Relaxed structures: amorphous As33Ge30Te37

A learned potential made each cell by melting and quenching, and DFT then relaxed it at 0 K.

A cell of the glass, with its volume free (As32Ge29Te36), relaxed in r2SCAN+rVV10:
97
Lattice="14.1179 0 0 0 14.1179 0 0 0 14.1179" pbc="T T T"
Te 12.098 3.531 0.073
Ge 8.632 8.296 0.286
Te 6.794 3.89 0.358
Ge 7.453 11.398 0.735
Te 10.449 6.464 0.863
As 4.642 14.1 0.925
Te 2.767 9.932 1.237
Ge 13.948 11.631 1.308
Te 3.058 5.779 1.449
As 1.142 1.858 1.682
Ge 8.515 5.12 1.936
Ge 0.744 7.931 1.948
Te 12.115 13.693 2.081
As 5.641 12.189 2.151
As 8.632 9.858 2.274
Ge 2.811 0.225 2.572
As 5.736 1.54 2.651
Te 12.411 9.533 2.657
Ge 1.557 4.07 2.808
As 6.399 8.751 2.763
Te 13.424 5.413 3.044
As 1.296 12.462 3.228
As 13.445 1.461 3.363
As 7.193 13.742 3.374
Te 9.837 3.456 3.515
Ge 7.179 6.515 3.481
Ge 2.731 10.493 3.758
As 5.078 5.33 4.066
As 4.009 1.16 4.521
Ge 10.948 5.773 4.737
As 7.811 2.377 4.911
As 0.252 13.905 4.939
As 13.265 10.02 5.046
Te 1.95 8.217 5.139
Ge 5.519 13.414 5.145
As 6.139 9.161 5.183
Ge 4.6 11.078 5.295
Te 1.965 3.824 5.411
As 8.672 6.55 5.495
Ge 4.43 7.281 5.535
Ge 0.227 5.853 5.63
Ge 12.501 12.339 5.693
Te 9.896 12.817 5.757
Te 9.388 9.038 5.962
Te 5.994 3.882 6.07
Ge 11.986 8.173 6.135
Te 11.472 2.095 6.274
As 1.611 11.389 6.718
As 11.688 4.706 6.895
As 9.005 2.131 7.126
Te 6.49 13.823 7.509
Te 2.106 13.938 7.517
As 3.761 10.587 7.606
As 7.894 6.01 7.795
Te 4.083 7.039 8.133
As 10.439 11.571 8.105
As 12.617 12.788 8.165
As 9.601 4.327 8.263
Ge 0.007 10.847 8.54
Ge 4.27 12.833 8.5
Ge 9.146 8.117 8.601
Te 3.594 2.429 8.681
Te 12.634 8.707 8.688
Te 0.949 5.928 8.894
Te 6.707 9.25 9.118
As 13.265 2.677 9.324
Te 9.143 12.767 10.11
Ge 2.638 4.365 10.22
Ge 4.895 5.485 10.347
Te 11.063 1.726 10.433
Te 7.344 2.372 10.477
Te 1.683 10.433 10.476
As 0.722 1.213 10.634
As 13.595 4.719 10.725
Te 11.31 5.9 10.723
Ge 4.852 1.599 10.828
Ge 8.004 10.499 10.975
Te 4.669 13.13 11.064
Te 7.768 6.655 11.396
As 12.402 11.949 11.534
Te 3.736 7.386 11.894
As 1.428 3.212 12.122
Ge 10.559 3.782 12.062
Ge 13.284 0.075 12.16
Ge 8.091 4.187 12.24
Te 10.083 9.262 12.299
As 0.345 10.97 12.688
Te 6.066 10.179 12.89
Te 3.902 2.7 12.993
Ge 1.731 5.917 13.113
As 8.826 12.703 13.173
Ge 6.207 7.452 13.512
Te 1.336 13.379 13.518
Te 13.854 7.688 13.568
As 10.992 11.472 13.555
Ge 11.817 0.951 13.95
Te 9.22 0.996 14.077

A cell of the glass, with its volume free (As34Ge31Te38), relaxed in r2SCAN+rVV10:
103
Lattice="14.5429 0 0 0 14.5429 0 0 0 14.5429" pbc="T T T"
Te 0.776 9.216 0.092
Te 9.306 4.563 0.333
Te 4.876 12.307 0.272
Ge 9.135 8.891 0.355
Te 10.131 0.783 0.613
Te 3.942 3.455 0.749
Te 6.583 10.117 0.911
Ge 0.251 3.949 0.983
Te 13.095 12.615 1.205
Te 12.989 5.784 1.412
Ge 1.143 11.585 1.385
Te 13.912 1.659 1.854
Ge 10.987 3.014 1.947
Ge 0.306 7.521 2.038
Te 11.231 9.064 2.041
Te 7.058 6.279 2.221
As 2.57 6.482 2.354
As 4.522 9.253 2.373
Ge 6.042 3.569 2.634
As 2.106 4.098 2.567
Ge 4.651 13.014 2.769
Te 2.325 14.184 2.88
As 8.32 12.651 3.45
As 5.692 0.513 3.786
Te 8.849 2.979 3.787
As 13.909 8.736 3.929
As 5.813 7.881 3.955
Te 1.056 10.727 3.957
Te 11.496 0.098 4.171
As 4.65 10.964 4.186
As 10.654 12.161 4.186
Ge 8.488 5.562 4.432
Ge 3.844 6.511 4.479
Te 7.243 10.681 4.78
As 10.723 6.558 4.895
As 3.526 0.713 5.032
Te 4.919 4.181 5.121
Ge 7.578 14.209 5.21
Te 0.261 4.508 5.46
Ge 9.546 1.138 5.575
Ge 0.347 7.149 5.665
As 10.913 4.582 6.377
Ge 6.989 5.982 6.44
As 3.745 13.197 6.422
Te 9.476 8.233 6.517
Te 2.808 7.933 6.575
Te 0.583 1.004 6.804
Te 10.203 11.843 6.789
Te 13.074 7.976 7.45
As 7.046 13.343 7.466
Te 14.521 11.32 7.56
As 11.728 13.776 7.638
As 5.099 0.318 7.703
As 8.77 4.58 7.675
Ge 1.633 13.33 7.742
As 10.406 1.343 7.893
Ge 14.414 4.266 8.087
Ge 12.316 5.546 8.162
Ge 9.198 6.771 8.739
Ge 8.361 0.39 8.869
As 13.801 1.928 8.913
Te 4.28 10.512 8.949
Te 5.31 5.153 8.981
Ge 3.274 6.704 9.018
As 3.159 3.196 9.268
As 7.087 7.79 9.56
Ge 0.244 7.889 9.559
As 7.182 2.405 9.724
As 1.527 5.091 9.734
Te 7.94 10.304 9.812
As 0.75 10.357 9.884
Ge 11.271 12.796 9.873
As 4.683 14.073 9.986
As 11.652 10.339 10.105
Ge 2.236 13.9 10.087
As 11.089 5.957 10.241
As 1.372 1.657 10.265
As 3.256 8.726 10.581
Te 9.102 13.662 11.023
Te 13.503 13.469 11.123
Te 9.211 3.161 11.159
Ge 5.523 1.463 11.299
Ge 5.083 11.747 11.255
Te 12.872 7.466 11.452
Ge 9.765 9.886 11.614
As 13.545 10.833 11.599
As 3.877 3.241 11.654
Ge 7.196 7.387 12.003
Te 12.935 3.34 12.12
Te 2.571 12.615 12.344
As 2.037 1.837 12.641
Te 5.051 8.866 12.646
As 9.568 7.686 12.654
Te 2.133 6.101 12.763
Ge 12.093 0.811 12.95
Te 6.354 5.087 12.878
Ge 0.748 3.866 13.142
Te 6.521 0.877 13.637
Ge 8.682 2.356 13.613
Te 9.617 11.372 13.8
As 14.15 0.068 14.281
Ge 4.36 6.121 14.412
Ge 12.366 10.283 14.384

A cell of the glass, with its volume free (As32Ge29Te36), relaxed in r2SCAN+rVV10:
97
Lattice="14.2022 0 0 0 14.2022 0 0 0 14.2022" pbc="T T T"
As 12.424 7.801 0.168
As 10.395 6.396 0.319
Ge 6.619 5.452 0.42
Ge 0.52 2.059 0.539
Te 12.033 1.414 0.587
As 8.082 3.566 0.986
Te 5.891 14.173 0.986
Ge 4.27 5.293 1.078
Te 1.187 10.686 1.092
As 7.364 7.634 1.176
Ge 1.582 8.037 1.229
Te 10.202 12.98 1.568
As 9.281 10.584 2.028
As 3.942 3.144 2.128
Te 0.747 4.267 2.1
As 6.796 10.624 2.117
Ge 6.252 2.314 2.159
As 0.822 0.178 2.314
As 13.559 7.716 2.394
As 9.338 6.94 2.487
As 3.648 7.296 2.454
As 3.717 12.005 2.636
As 11.396 4.501 2.672
As 13.352 10.231 2.65
Ge 11.992 2.193 3.081
As 8.921 4.555 3.128
As 6.099 12.717 3.221
As 3.043 0.07 3.401
Ge 0.196 2.17 3.653
Ge 11.973 12.875 3.801
Ge 8.408 13.869 4.154
Te 2.331 5.989 4.288
Te 6.168 5.684 4.356
Te 6.753 9.382 4.435
Te 6.946 1.896 4.614
Ge 4.121 3.923 4.585
Te 3.086 10.264 4.567
Ge 11.686 7.924 4.789
Ge 0.458 10.41 4.785
Te 10.805 0.892 5.029
Te 12.06 5.147 5.127
Te 10.575 10.997 5.293
Ge 1.945 14.052 5.598
As 1.362 2.263 5.85
As 5.816 11.371 5.883
Ge 9.459 5.027 6.1
Te 14.04 8.261 6.136
Te 14.056 12.556 6.227
Te 9.813 7.718 6.901
Te 7.579 13.365 6.856
Ge 6.164 5.967 7.109
Te 13.436 1.985 7.385
Te 3.528 6.813 7.437
Te 3.733 13.843 7.513
Ge 9.812 12.111 7.552
Te 6.343 9.561 7.783
Te 5.985 3.384 7.971
As 2.231 10.315 8.175
Te 10.41 3.869 8.31
As 11.865 7.187 8.474
As 12.482 9.597 8.749
Ge 4.077 8.846 8.943
Te 11.516 13.473 9.083
Ge 8.046 4.194 9.322
Ge 0.57 8.933 9.41
Ge 2.417 12.514 9.384
Te 0.945 6.233 9.532
Te 9.053 10.564 9.679
Ge 0.248 1.682 9.776
Te 7.426 6.74 9.801
Te 7.707 0.189 10.131
Te 2.527 2.861 10.108
Ge 6.649 11.827 10.104
Ge 4.85 0.985 10.318
As 0.299 13.475 10.537
As 11.06 6.906 10.838
Ge 13.147 5.614 11.215
Ge 12.09 9.21 11.199
Ge 10.404 12.32 11.187
As 4.352 5.692 11.258
As 4.02 12.855 11.252
Te 12.768 2.922 11.398
Te 4.482 8.333 11.565
Te 8.29 3.427 11.769
Te 0.401 9.773 11.855
Ge 6.683 5.538 12.116
As 8.811 13.788 12.438
Te 1.925 13.733 12.62
Te 5.15 2.212 12.741
Ge 2.469 2.458 12.792
As 11.521 10.933 12.898
Te 7.31 11.68 12.921
As 1.518 7.162 13.075
As 2.947 5.12 13.231
As 8.745 7.835 13.307
As 13.719 5.847 13.616
Ge 9.377 10.146 13.805

A cell of the glass, with its volume free (As34Ge31Te38), relaxed in r2SCAN+rVV10:
103
Lattice="14.5041 0 0 0 14.5041 0 0 0 14.5041" pbc="T T T"
Ge 1.87 3.153 0.435
Te 10.626 12.816 0.431
Te 4.181 1.898 0.977
Te 2.382 5.631 1.004
Ge 6.247 6.447 1.135
Ge 10.597 6.009 1.475
Te 14.291 2.514 1.74
Te 9.093 3.764 1.755
Te 4.557 8.503 1.788
As 8.342 10.093 2.115
Te 4.878 12.75 2.269
Ge 7.236 14.167 2.26
Ge 9.015 12.427 2.424
Te 11.682 9.184 2.529
Te 10.922 1.697 2.616
As 14.44 12.376 2.74
Ge 6.035 10.384 2.894
Ge 5.306 3.219 2.96
Ge 6.977 5.149 3.284
Te 12.879 5.281 3.343
Te 1.074 8.493 3.382
As 12.459 13.751 3.436
Ge 13.723 10.266 3.761
Te 6.932 1.391 4.169
Te 2.745 0.418 4.308
Ge 10.471 12.556 4.396
Ge 11.566 7.362 4.45
Ge 8.536 9.387 4.49
Ge 12.06 3.075 4.593
As 9.09 6.994 4.601
Te 3.463 3.906 4.813
Ge 1.142 12.981 4.854
Te 4.709 6.407 5.154
As 6.202 9.856 5.328
As 14.236 2.154 5.43
As 6.887 12.215 5.53
As 13.501 14.306 5.598
As 2.511 11.056 5.678
As 0.743 7.578 5.806
As 10.211 10.571 5.855
As 9.561 14.172 6.021
Ge 4.527 1.358 6.236
As 13.236 10.433 6.18
Te 10.364 3.487 6.499
As 12.841 8.028 6.463
As 0.972 9.73 7.079
Te 8.647 7.154 7.177
As 8.736 12.078 7.179
Ge 11.624 14.421 7.307
Te 5.486 13.388 7.471
Te 6.507 3.674 7.553
Ge 5.995 6.344 7.604
Ge 3.144 12.225 7.755
As 13.981 2.318 7.918
Te 14.397 4.914 8.121
As 1.472 14.05 8.052
As 11.567 2.144 8.387
Ge 2.592 4.71 8.414
Te 3.039 1.57 8.486
Te 2.733 7.401 8.802
Te 12.193 12.548 8.998
Te 8.241 0.513 9.346
Te 6.875 9.687 9.63
Te 9.667 9.294 9.732
Ge 7.737 4.127 9.788
Te 10.256 4.986 9.922
As 3.44 10.945 9.893
Te 13.107 8.064 10.28
As 1.017 11.297 10.274
As 1.191 13.73 10.451
As 4.604 13.003 10.743
As 13.299 14.275 10.66
Ge 13.443 5.377 10.795
Ge 2.465 4.575 10.935
As 1.402 8.135 10.981
As 8.993 12.998 11.089
As 6.718 5.873 11.172
Ge 6.778 11.797 11.151
As 7.79 2.178 11.256
Te 5.212 2.012 11.673
Ge 4.747 4.559 11.846
As 0.978 6.052 12.119
Te 10.263 10.468 12.18
Te 1.59 2.485 12.355
Ge 10.118 4.202 12.404
Te 4.113 7.983 12.385
Ge 0.474 11.315 12.665
As 13.024 12.861 12.677
Ge 12.062 8.295 12.823
As 3.571 13.759 12.89
Te 10.929 1.766 13.109
As 7.826 4.858 13.206
Ge 9.149 14.311 13.284
Te 6.693 10.875 13.649
Te 12.082 5.248 13.77
Ge 4.466 5.849 13.962
Te 14.32 9.276 14.063
Ge 4.016 10.024 14.071
Te 8.354 7.25 14.206
Ge 5.592 13.217 14.197
As 2.049 12.358 14.264
Te 0.089 14.27 14.3
As 7.113 0.657 14.483

A cell of the glass, with its volume free (As32Ge29Te36), relaxed in r2SCAN+rVV10:
97
Lattice="14.1158 0 0 0 14.1158 0 0 0 14.1158" pbc="T T T"
Te 7.871 12.119 0.238
Ge 12.278 1.41 0.341
Te 11.917 10.608 0.529
As 10.819 4.538 0.757
As 13.146 3.674 0.92
Ge 0.046 14.084 0.909
Ge 4.893 2.098 1.122
Ge 0.101 11.633 1.257
As 8.614 2.017 1.387
Te 3.729 13.205 1.433
Te 4.477 5.996 1.526
As 6.418 4.203 1.597
Te 13.403 7.028 1.958
Ge 10.631 0.903 2.12
Ge 8.493 7.099 2.293
As 10.129 12.644 2.466
As 10.961 6.055 2.713
Ge 2.442 8.904 2.723
Te 9.021 9.6 2.824
Te 5.126 9.818 2.898
As 7.009 1.038 3.005
Ge 6.067 7.245 3.185
Ge 13.246 2.956 3.315
Te 0.581 0.765 3.353
As 1.148 5.835 3.469
As 7.877 12.917 3.465
Te 1.116 11.096 3.697
Te 3.579 3.298 3.937
As 11.304 1.83 4.298
Te 9.724 3.904 4.591
As 2.258 7.512 4.85
As 12.477 8.336 4.949
Ge 7.603 2.387 5.037
As 13.639 4.75 4.972
Te 11.325 12.4 5.11
Ge 5.385 11.242 5.176
As 4.959 13.753 5.174
Ge 5.681 4.055 5.385
Ge 8.973 9.375 5.389
As 5.8 6.59 5.582
Ge 0.602 9.231 5.69
Ge 8.821 13.075 5.752
Te 8.398 6.913 6.106
Ge 2.762 2.256 6.223
Te 2.546 13.746 6.244
As 11.223 9.964 6.308
As 7.52 11.057 6.503
Te 3.736 9.982 6.675
Ge 0.851 3.779 6.841
As 8.262 0.989 7.061
Te 12.268 6.931 7.226
Te 5.957 13.94 7.613
Te 4.695 3.282 7.718
Te 12.514 0.79 7.821
Te 2.341 5.658 8.03
As 0.487 7.562 8.334
Te 0.579 11.42 8.394
Te 7.653 4.989 8.638
Ge 13.53 3.002 8.726
Ge 3.255 11.628 8.802
Te 10.736 11.956 8.765
Ge 7.112 10.069 8.858
As 5.323 8.269 8.969
Te 11.37 4.347 9.381
Te 9.433 8.944 9.373
Ge 14.041 13.648 9.543
As 1.975 0.952 9.732
Te 3.438 9.362 10.358
As 8.724 6.623 10.451
Te 6.988 12.086 10.471
As 6.747 3.488 10.604
Ge 2.667 4.422 10.641
Ge 13.953 7.038 10.641
As 0.708 2.767 10.837
Ge 6.385 7.229 10.971
Te 12.758 9.313 11.054
As 10.631 12.438 11.285
As 9.606 0.601 11.448
As 12.82 5.018 11.493
Te 2.647 13.326 11.64
As 12.955 13.27 11.791
As 5.411 5.172 11.937
As 11.921 1.435 12.011
Ge 8.532 10.521 12.099
Te 8.847 3.65 12.202
Te 1.861 6.495 12.202
Te 5.894 1.111 12.776
Te 11.248 6.443 13.041
Te 6.271 8.838 13.084
Ge 5.178 12.608 13.284
Ge 8.311 0.492 13.549
As 13.613 8.92 13.497
Ge 7.218 5.175 13.622
Te 1.702 10.453 13.719
Ge 2.177 0.461 13.93
Te 2.688 3.015 13.851
As 8.363 7.387 13.936

A cell of the glass, with its volume free (As34Ge31Te38), relaxed in r2SCAN+rVV10:
103
Lattice="14.4478 0 0 0 14.4478 0 0 0 14.4478" pbc="T T T"
Ge 11.214 13.7 0.002
As 0.949 7.505 0.205
Te 11.127 1.95 0.406
Ge 13.286 6.259 0.508
As 0.991 1.904 0.856
Ge 12.789 11.143 1.134
Te 9.953 10.59 1.218
Ge 5.413 14.14 1.151
As 0.399 12.954 1.825
Te 7.952 14.006 1.828
Te 4.865 2.183 1.898
As 2.077 6.049 1.889
As 2.278 11.302 1.861
Te 8.839 8.115 1.979
Te 8.615 4.327 2.246
Te 3.788 8.065 2.159
Te 12.953 4.771 2.643
Ge 9.486 1.809 2.787
Te 13.762 9.154 2.846
As 1.517 0.505 2.902
As 6.967 9.571 3.035
Te 4.334 12.518 3.021
Te 13.661 1.108 4.01
As 1.121 10.692 4.002
Ge 9.322 13.364 4.348
As 5.381 5.68 4.418
Ge 2.64 8.766 4.422
Te 11.955 12.338 4.355
Te 2.694 2.899 4.593
Ge 7.531 4.518 4.618
Te 11.061 9.725 4.634
Te 11.559 6.089 4.689
Ge 6.323 7.942 4.78
Te 7.156 1.974 5.013
Te 1.35 6.545 4.997
Te 8.409 10.878 5.025
As 0.163 3.258 5.262
Ge 4.269 0.306 5.885
Te 4.526 9.427 6.067
Te 8.617 7.743 6.204
Te 2.081 13.254 6.448
Te 11.017 1.786 6.505
As 8.689 5.22 6.697
As 4.759 5.852 6.783
Ge 8.472 13.867 6.804
Ge 3.38 3.827 6.981
Ge 12.752 5.794 7.074
Te 6.033 12.887 7.147
Ge 12.592 12.961 7.05
As 8.482 1.85 7.353
As 0.635 6.595 7.512
As 0.33 2.389 7.569
Te 13.712 10.556 7.661
Ge 12.564 3.412 7.892
Te 4.532 1.783 8.145
As 6.661 4.927 8.091
As 1.485 4.423 8.438
Te 10.083 12.546 8.43
Te 6.789 9.29 8.557
Te 11.2 7.123 8.755
As 1.595 13.588 8.98
As 13.664 14.233 9.25
Te 2.539 9.462 9.638
As 6.646 6.885 9.665
Ge 0.729 11.396 9.73
As 4.245 6.564 10.235
Ge 4.987 10.264 10.194
Te 5.65 12.748 10.213
As 9.804 2.259 10.295
As 12.087 3.084 10.344
Ge 10.834 14.311 10.395
Ge 3.21 0.479 10.548
As 13.102 7.066 10.584
Te 4.789 4.071 10.916
Te 9.937 9.606 10.93
Ge 13.009 12.164 10.903
Ge 13.715 1.278 11.139
Te 1.514 2.488 11.469
As 8.53 6.057 11.717
Ge 12.323 5.078 11.825
Te 6.048 1.312 11.943
Ge 5.858 9.194 12.228
Ge 11.911 8.501 12.265
As 4.067 7.571 12.532
Ge 8.239 8.399 12.615
Te 9.158 13.756 12.576
Ge 6.603 4.787 12.695
Te 2.519 12.979 12.662
Ge 9.347 2.001 12.814
As 1.381 5.831 12.758
As 13.168 13.959 12.804
Ge 5.213 13.242 13.129
Te 13.741 10.14 13.171
As 10.334 5.208 13.28
As 13.947 4.337 13.51
Ge 8.328 10.804 13.488
As 7.179 2.662 13.873
As 5.198 6.142 14.186
Ge 0.739 14.162 14.182
As 3.195 2.408 14.287
As 11.127 7.274 14.281
Ge 3.061 4.895 14.35
Te 5.636 10.653 14.395
